Relaxed structures from a DFT study of the solute Al on the (111) surface of Cu (Fm-3m); unreconstructed, with the B step (close-packed, with a triangular microfacet), on the vicinal (332) surface with terraces 11.7 Å wide, one Al per 7.6 Å of step

They can include metastable forms, forms that only their symmetry keeps from distorting, and reference structures, such as a clean host or a free molecule. Many lattices were held, and may come from another functional.

A slab (1 Al and 80 Cu atoms), relaxed in PBEsol with the first 39 atoms held:
81
Lattice="7.5721 0 0 0 11.8387 0 0 0 23.9" pbc="T T F"
Cu 1.262 7.534 5.503
Cu 3.786 7.534 5.503
Cu 6.31 7.534 5.503
Cu 0 9.686 5.884
Cu 2.524 9.686 5.884
Cu 5.048 9.686 5.884
Cu 1.262 0 6.264
Cu 3.786 0 6.264
Cu 6.31 0 6.264
Cu 0 2.152 6.645
Cu 2.524 2.152 6.645
Cu 5.048 2.152 6.645
Cu 1.262 4.305 7.025
Cu 3.786 4.305 7.025
Cu 6.31 4.305 7.025
Cu 0 6.457 7.406
Cu 2.524 6.457 7.406
Cu 5.048 6.457 7.406
Cu 1.262 8.61 7.786
Cu 3.786 8.61 7.786
Cu 6.31 8.61 7.786
Cu 0 10.762 8.167
Cu 2.524 10.762 8.167
Cu 5.048 10.762 8.167
Cu 1.262 1.076 8.547
Cu 3.786 1.076 8.547
Cu 6.31 1.076 8.547
Cu 0 3.229 8.928
Cu 2.524 3.229 8.928
Cu 5.048 3.229 8.928
Cu 1.262 5.381 9.308
Cu 3.786 5.381 9.308
Cu 6.31 5.381 9.308
Cu 0 7.534 9.689
Cu 2.524 7.534 9.689
Cu 5.048 7.534 9.689
Cu 1.262 9.686 10.069
Cu 3.786 9.686 10.069
Cu 6.31 9.686 10.069
Cu 0 0.003 10.433
Cu 2.526 0.002 10.436
Cu 5.046 0.002 10.436
Cu 1.263 2.156 10.808
Cu 3.786 2.156 10.81
Cu 6.309 2.156 10.808
Cu 0 4.312 11.186
Cu 2.524 4.315 11.186
Cu 5.048 4.315 11.186
Cu 1.261 6.455 11.588
Cu 3.786 6.452 11.586
Cu 6.311 6.455 11.588
Cu 0 8.599 11.962
Cu 2.523 8.596 11.963
Cu 5.049 8.596 11.963
Cu 1.259 10.753 12.322
Cu 3.786 10.753 12.33
Cu 6.313 10.753 12.322
Cu 0 1.074 12.693
Cu 2.523 1.072 12.695
Cu 5.049 1.072 12.695
Cu 1.264 3.245 13.05
Cu 6.309 3.245 13.05
Cu 3.786 3.245 13.051
Cu 0 5.439 13.501
Cu 2.525 5.439 13.501
Cu 5.047 5.439 13.501
Cu 1.264 7.556 13.886
Cu 3.786 7.56 13.869
Cu 6.308 7.556 13.886
Cu 2.527 9.7 14.233
Cu 5.045 9.7 14.233
Al 0 9.676 14.367
Cu 1.265 0.003 14.595
Cu 3.786 0.002 14.58
Cu 6.307 0.003 14.595
Cu 0 2.134 14.939
Cu 2.525 2.133 14.939
Cu 5.047 2.133 14.939
Cu 1.264 4.244 15.245
Cu 3.786 4.246 15.247
Cu 6.308 4.244 15.245

A slab (1 Al and 80 Cu atoms), relaxed in PBEsol with the first 39 atoms held:
81
Lattice="7.5721 0 0 0 11.8387 0 0 0 23.9" pbc="T T F"
Cu 1.262 7.534 5.503
Cu 3.786 7.534 5.503
Cu 6.31 7.534 5.503
Cu 0 9.686 5.884
Cu 2.524 9.686 5.884
Cu 5.048 9.686 5.884
Cu 1.262 0 6.264
Cu 3.786 0 6.264
Cu 6.31 0 6.264
Cu 0 2.152 6.645
Cu 2.524 2.152 6.645
Cu 5.048 2.152 6.645
Cu 1.262 4.305 7.025
Cu 3.786 4.305 7.025
Cu 6.31 4.305 7.025
Cu 0 6.457 7.406
Cu 2.524 6.457 7.406
Cu 5.048 6.457 7.406
Cu 1.262 8.61 7.786
Cu 3.786 8.61 7.786
Cu 6.31 8.61 7.786
Cu 0 10.762 8.167
Cu 2.524 10.762 8.167
Cu 5.048 10.762 8.167
Cu 1.262 1.076 8.547
Cu 3.786 1.076 8.547
Cu 6.31 1.076 8.547
Cu 0 3.229 8.928
Cu 2.524 3.229 8.928
Cu 5.048 3.229 8.928
Cu 1.262 5.381 9.308
Cu 3.786 5.381 9.308
Cu 6.31 5.381 9.308
Cu 0 7.534 9.689
Cu 2.524 7.534 9.689
Cu 5.048 7.534 9.689
Cu 1.262 9.686 10.069
Cu 3.786 9.686 10.069
Cu 6.31 9.686 10.069
Cu 0 11.835 10.436
Cu 2.524 11.836 10.437
Cu 5.048 11.836 10.437
Cu 1.262 2.153 10.807
Cu 3.786 2.155 10.812
Cu 6.31 2.153 10.807
Cu 0 4.316 11.199
Cu 2.526 4.317 11.195
Cu 5.046 4.317 11.195
Cu 1.269 6.46 11.579
Cu 3.786 6.459 11.59
Cu 6.304 6.46 11.579
Cu 0 8.604 11.956
Cu 2.527 8.605 11.956
Cu 5.045 8.605 11.956
Cu 1.264 10.752 12.328
Cu 3.786 10.753 12.327
Cu 6.308 10.752 12.328
Cu 0 1.067 12.693
Cu 2.526 1.068 12.694
Cu 5.046 1.068 12.694
Cu 1.268 3.229 13.053
Cu 3.786 3.242 13.057
Cu 6.304 3.229 13.053
Al 0 5.471 13.548
Cu 2.528 5.452 13.524
Cu 5.044 5.452 13.524
Cu 1.272 7.604 13.868
Cu 3.786 7.585 13.872
Cu 6.3 7.604 13.868
Cu 0 9.719 14.228
Cu 2.528 9.718 14.229
Cu 5.044 9.718 14.229
Cu 1.265 11.835 14.585
Cu 3.786 11.833 14.587
Cu 6.307 11.835 14.585
Cu 0 2.108 14.947
Cu 2.531 2.108 14.946
Cu 5.041 2.108 14.946
Cu 1.271 4.201 15.271
Cu 3.786 4.221 15.254
Cu 6.301 4.201 15.271

A slab (1 Al and 80 Cu atoms), relaxed in PBEsol with the first 39 atoms held:
81
Lattice="7.5721 0 0 0 11.8387 0 0 0 23.9" pbc="T T F"
Cu 1.262 7.534 5.503
Cu 3.786 7.534 5.503
Cu 6.31 7.534 5.503
Cu 0 9.686 5.884
Cu 2.524 9.686 5.884
Cu 5.048 9.686 5.884
Cu 1.262 0 6.264
Cu 3.786 0 6.264
Cu 6.31 0 6.264
Cu 0 2.152 6.645
Cu 2.524 2.152 6.645
Cu 5.048 2.152 6.645
Cu 1.262 4.305 7.025
Cu 3.786 4.305 7.025
Cu 6.31 4.305 7.025
Cu 0 6.457 7.406
Cu 2.524 6.457 7.406
Cu 5.048 6.457 7.406
Cu 1.262 8.61 7.786
Cu 3.786 8.61 7.786
Cu 6.31 8.61 7.786
Cu 0 10.762 8.167
Cu 2.524 10.762 8.167
Cu 5.048 10.762 8.167
Cu 1.262 1.076 8.547
Cu 3.786 1.076 8.547
Cu 6.31 1.076 8.547
Cu 0 3.229 8.928
Cu 2.524 3.229 8.928
Cu 5.048 3.229 8.928
Cu 1.262 5.381 9.308
Cu 3.786 5.381 9.308
Cu 6.31 5.381 9.308
Cu 0 7.534 9.689
Cu 2.524 7.534 9.689
Cu 5.048 7.534 9.689
Cu 1.262 9.686 10.069
Cu 3.786 9.686 10.069
Cu 6.31 9.686 10.069
Cu 0 -0.001 10.439
Cu 2.524 -0.001 10.439
Cu 5.048 11.837 10.437
Cu 1.262 2.147 10.791
Cu 3.787 2.156 10.808
Cu 6.309 2.156 10.808
Cu 2.527 4.32 11.184
Cu 5.048 4.32 11.185
Cu 7.569 4.32 11.184
Cu 1.262 6.455 11.579
Cu 3.788 6.457 11.583
Cu 6.308 6.457 11.583
Cu 0.001 8.593 11.963
Cu 2.523 8.593 11.963
Cu 5.048 8.596 11.962
Cu 1.262 10.751 12.326
Cu 3.786 10.752 12.326
Cu 6.31 10.752 12.326
Cu 0 1.077 12.698
Cu 2.524 1.077 12.698
Cu 5.048 1.075 12.697
Cu 1.262 3.239 13.017
Cu 3.789 3.248 13.048
Cu 6.307 3.248 13.048
Cu 0.001 5.447 13.503
Cu 2.523 5.447 13.503
Cu 5.048 5.445 13.507
Cu 1.262 7.568 13.879
Cu 3.787 7.568 13.874
Cu 6.309 7.568 13.874
Cu 0 9.704 14.224
Cu 2.524 9.704 14.224
Cu 5.048 9.7 14.225
Cu 1.262 11.833 14.58
Cu 3.789 11.83 14.58
Cu 6.307 11.83 14.58
Cu 2.525 2.12 14.945
Cu 5.048 2.122 14.942
Cu 7.571 2.12 14.945
Cu 3.785 4.238 15.256
Cu 6.311 4.238 15.256
Al 1.262 4.262 15.321

A slab (1 Al and 81 Cu atoms), relaxed in PBEsol with the first 39 atoms held:
82
Lattice="7.5721 0 0 0 11.8387 0 0 0 23.9" pbc="T T F"
Cu 1.262 7.534 5.503
Cu 3.786 7.534 5.503
Cu 6.31 7.534 5.503
Cu 0 9.686 5.884
Cu 2.524 9.686 5.884
Cu 5.048 9.686 5.884
Cu 1.262 0 6.264
Cu 3.786 0 6.264
Cu 6.31 0 6.264
Cu 0 2.152 6.645
Cu 2.524 2.152 6.645
Cu 5.048 2.152 6.645
Cu 1.262 4.305 7.025
Cu 3.786 4.305 7.025
Cu 6.31 4.305 7.025
Cu 0 6.457 7.406
Cu 2.524 6.457 7.406
Cu 5.048 6.457 7.406
Cu 1.262 8.61 7.786
Cu 3.786 8.61 7.786
Cu 6.31 8.61 7.786
Cu 0 10.762 8.167
Cu 2.524 10.762 8.167
Cu 5.048 10.762 8.167
Cu 1.262 1.076 8.547
Cu 3.786 1.076 8.547
Cu 6.31 1.076 8.547
Cu 0 3.229 8.928
Cu 2.524 3.229 8.928
Cu 5.048 3.229 8.928
Cu 1.262 5.381 9.308
Cu 3.786 5.381 9.308
Cu 6.31 5.381 9.308
Cu 0 7.534 9.689
Cu 2.524 7.534 9.689
Cu 5.048 7.534 9.689
Cu 1.262 9.686 10.069
Cu 3.786 9.686 10.069
Cu 6.31 9.686 10.069
Cu 0 11.836 10.443
Cu 2.524 11.836 10.44
Cu 5.048 11.836 10.443
Cu 1.261 2.154 10.811
Cu 3.787 2.154 10.811
Cu 6.31 2.158 10.815
Cu -0.001 4.316 11.194
Cu 2.524 4.298 11.167
Cu 5.049 4.316 11.194
Cu 1.255 6.463 11.575
Cu 3.793 6.463 11.575
Cu 6.31 6.455 11.594
Cu 2.524 8.597 11.952
Cu 5.05 8.601 11.965
Cu 7.57 8.601 11.965
Cu 1.266 10.744 12.338
Cu 3.782 10.744 12.338
Cu 6.31 10.755 12.332
Cu -0.001 1.073 12.697
Cu 2.524 1.069 12.699
Cu 5.049 1.073 12.697
Cu 1.259 3.238 13.064
Cu 3.789 3.238 13.064
Cu 6.31 3.253 13.065
Cu 2.524 5.393 13.397
Cu 0.002 5.447 13.525
Cu 5.046 5.447 13.525
Cu 1.255 7.589 13.888
Cu 3.793 7.589 13.888
Cu 6.31 7.577 13.878
Cu 5.052 9.715 14.235
Cu 7.568 9.715 14.235
Cu 2.524 9.701 14.257
Cu 1.261 0.004 14.589
Cu 3.787 0.004 14.589
Cu 6.31 0.007 14.592
Cu 0.002 2.135 14.945
Cu 2.524 2.126 14.947
Cu 5.046 2.135 14.945
Cu 6.31 4.243 15.268
Cu 1.275 4.252 15.303
Cu 3.773 4.252 15.303
Al 2.524 6.383 15.622

A slab (1 Al and 81 Cu atoms), relaxed in PBEsol with the first 39 atoms held:
82
Lattice="7.5721 0 0 0 11.8387 0 0 0 23.9" pbc="T T F"
Cu 1.262 7.534 5.503
Cu 3.786 7.534 5.503
Cu 6.31 7.534 5.503
Cu 0 9.686 5.884
Cu 2.524 9.686 5.884
Cu 5.048 9.686 5.884
Cu 1.262 0 6.264
Cu 3.786 0 6.264
Cu 6.31 0 6.264
Cu 0 2.152 6.645
Cu 2.524 2.152 6.645
Cu 5.048 2.152 6.645
Cu 1.262 4.305 7.025
Cu 3.786 4.305 7.025
Cu 6.31 4.305 7.025
Cu 0 6.457 7.406
Cu 2.524 6.457 7.406
Cu 5.048 6.457 7.406
Cu 1.262 8.61 7.786
Cu 3.786 8.61 7.786
Cu 6.31 8.61 7.786
Cu 0 10.762 8.167
Cu 2.524 10.762 8.167
Cu 5.048 10.762 8.167
Cu 1.262 1.076 8.547
Cu 3.786 1.076 8.547
Cu 6.31 1.076 8.547
Cu 0 3.229 8.928
Cu 2.524 3.229 8.928
Cu 5.048 3.229 8.928
Cu 1.262 5.381 9.308
Cu 3.786 5.381 9.308
Cu 6.31 5.381 9.308
Cu 0 7.534 9.689
Cu 2.524 7.534 9.689
Cu 5.048 7.534 9.689
Cu 1.262 9.686 10.069
Cu 3.786 9.686 10.069
Cu 6.31 9.686 10.069
Cu 2.526 0.003 10.432
Cu 5.048 0.006 10.434
Cu 7.57 0.003 10.432
Cu 1.262 2.154 10.812
Cu 3.786 2.156 10.812
Cu 6.31 2.156 10.812
Cu 0 4.317 11.188
Cu 2.524 4.317 11.188
Cu 5.048 4.313 11.187
Cu 1.262 6.456 11.593
Cu 3.787 6.454 11.584
Cu 6.309 6.454 11.584
Cu 0.003 8.591 11.959
Cu 2.521 8.591 11.959
Cu 5.048 8.599 11.966
Cu 1.262 10.759 12.308
Cu 3.792 10.763 12.318
Cu 6.304 10.763 12.318
Cu 2.526 1.071 12.7
Cu 5.048 1.072 12.708
Cu 7.571 1.071 12.7
Cu 1.262 3.244 13.053
Cu 3.785 3.247 13.053
Cu 6.311 3.247 13.053
Cu 0.003 5.449 13.506
Cu 2.521 5.449 13.506
Cu 5.048 5.438 13.501
Cu 1.262 7.584 13.939
Cu 3.792 7.552 13.88
Cu 6.304 7.552 13.88
Cu 2.578 9.692 14.187
Cu 5.048 9.698 14.231
Cu 7.518 9.692 14.187
Cu 1.262 0.024 14.607
Cu 3.782 11.831 14.617
Cu 6.314 11.831 14.617
Cu 2.527 2.138 14.947
Cu 5.048 2.129 14.942
Cu 7.569 2.138 14.947
Cu 1.262 4.25 15.245
Cu 3.788 4.248 15.246
Cu 6.308 4.248 15.246
Al 1.262 9.964 16.14

A slab (1 Al and 81 Cu atoms), relaxed in PBEsol with the first 39 atoms held:
82
Lattice="7.5721 0 0 0 11.8387 0 0 0 23.9" pbc="T T F"
Cu 1.262 7.534 5.503
Cu 3.786 7.534 5.503
Cu 6.31 7.534 5.503
Cu 0 9.686 5.884
Cu 2.524 9.686 5.884
Cu 5.048 9.686 5.884
Cu 1.262 0 6.264
Cu 3.786 0 6.264
Cu 6.31 0 6.264
Cu 0 2.152 6.645
Cu 2.524 2.152 6.645
Cu 5.048 2.152 6.645
Cu 1.262 4.305 7.025
Cu 3.786 4.305 7.025
Cu 6.31 4.305 7.025
Cu 0 6.457 7.406
Cu 2.524 6.457 7.406
Cu 5.048 6.457 7.406
Cu 1.262 8.61 7.786
Cu 3.786 8.61 7.786
Cu 6.31 8.61 7.786
Cu 0 10.762 8.167
Cu 2.524 10.762 8.167
Cu 5.048 10.762 8.167
Cu 1.262 1.076 8.547
Cu 3.786 1.076 8.547
Cu 6.31 1.076 8.547
Cu 0 3.229 8.928
Cu 2.524 3.229 8.928
Cu 5.048 3.229 8.928
Cu 1.262 5.381 9.308
Cu 3.786 5.381 9.308
Cu 6.31 5.381 9.308
Cu 0 7.534 9.689
Cu 2.524 7.534 9.689
Cu 5.048 7.534 9.689
Cu 1.262 9.686 10.069
Cu 3.786 9.686 10.069
Cu 6.31 9.686 10.069
Cu 0 0.002 10.424
Cu 2.523 11.836 10.438
Cu 5.049 11.836 10.438
Cu 1.263 2.156 10.809
Cu 3.786 2.163 10.8
Cu 6.309 2.156 10.809
Cu 0 4.313 11.191
Cu 2.523 4.316 11.19
Cu 5.049 4.316 11.19
Cu 1.263 6.45 11.584
Cu 6.309 6.45 11.584
Cu 3.786 6.455 11.584
Cu 0 8.587 11.948
Cu 2.523 8.598 11.97
Cu 5.049 8.598 11.97
Cu 3.786 10.749 12.344
Cu 1.26 10.756 12.318
Cu 6.312 10.756 12.318
Cu 0 1.07 12.687
Cu 2.534 1.083 12.681
Cu 5.038 1.083 12.681
Cu 1.259 3.236 13.061
Cu 6.313 3.236 13.061
Cu 3.786 3.251 13.055
Cu 0 5.434 13.505
Cu 2.524 5.441 13.506
Cu 5.048 5.441 13.506
Cu 1.262 7.551 13.878
Cu 3.786 7.567 13.876
Cu 6.31 7.551 13.878
Cu 0 9.667 14.199
Cu 2.516 9.696 14.257
Cu 5.056 9.696 14.257
Cu 1.305 0.02 14.564
Cu 3.786 0.001 14.596
Cu 6.267 0.02 14.564
Cu 2.531 2.137 14.948
Cu 5.041 2.137 14.948
Cu 0 2.102 14.992
Cu 1.26 4.239 15.247
Cu 6.313 4.239 15.247
Cu 3.786 4.254 15.251
Al 0 10.857 16.293
